Relaxed structures: Im-3m Nb(100) on I41md NbP(001)

1 cell of Nb(100) on 1 of NbP(001), with [010] along [010]; the film is strained by +1.2% and +1.2% in the plane and −1.4% along its normal. The learned potential PET-MAD placed the film on the substrate, for up to three pairs of terminations. DFT then relaxed up to 6 Å on each side of the interface, with the rest of the substrate held and the rest of the film rigid, and the same atoms of each slab alone.

The interface (Nb12P5), relaxed in r2SCAN+rVV10:
17
Lattice="3.3343 0 0 0 3.3343 0 0 0 38.4" pbc="T T F"
P 1.668 1.659 7.438
Nb 0.003 3.326 8.32
P 0.002 1.66 10.257
Nb 1.668 3.328 11.223
P 0 0 13.113
Nb 1.667 1.667 14.056
P 1.667 0 15.967
Nb 3.334 1.668 16.915
P 1.666 1.669 18.816
Nb 3.334 0.002 19.737
Nb 1.668 1.671 21.488
Nb 0.002 0.008 23.078
Nb 1.669 1.68 24.731
Nb 0.002 0.018 26.329
Nb 1.67 1.686 27.971
Nb 0.001 0.015 29.62
Nb 1.665 1.679 31.053

The strained slab of Im-3m Nb(100) alone (Nb7), relaxed in r2SCAN+rVV10:
7
Lattice="3.3343 0 0 0 3.3343 0 0 0 23.04" pbc="T T F"
Nb 1.667 1.687 6.871
Nb 0 0.022 8.256
Nb 1.669 1.69 9.918
Nb 0.004 0.025 11.516
Nb 1.672 1.693 13.159
Nb 0.002 0.023 14.807
Nb 1.667 1.686 16.241
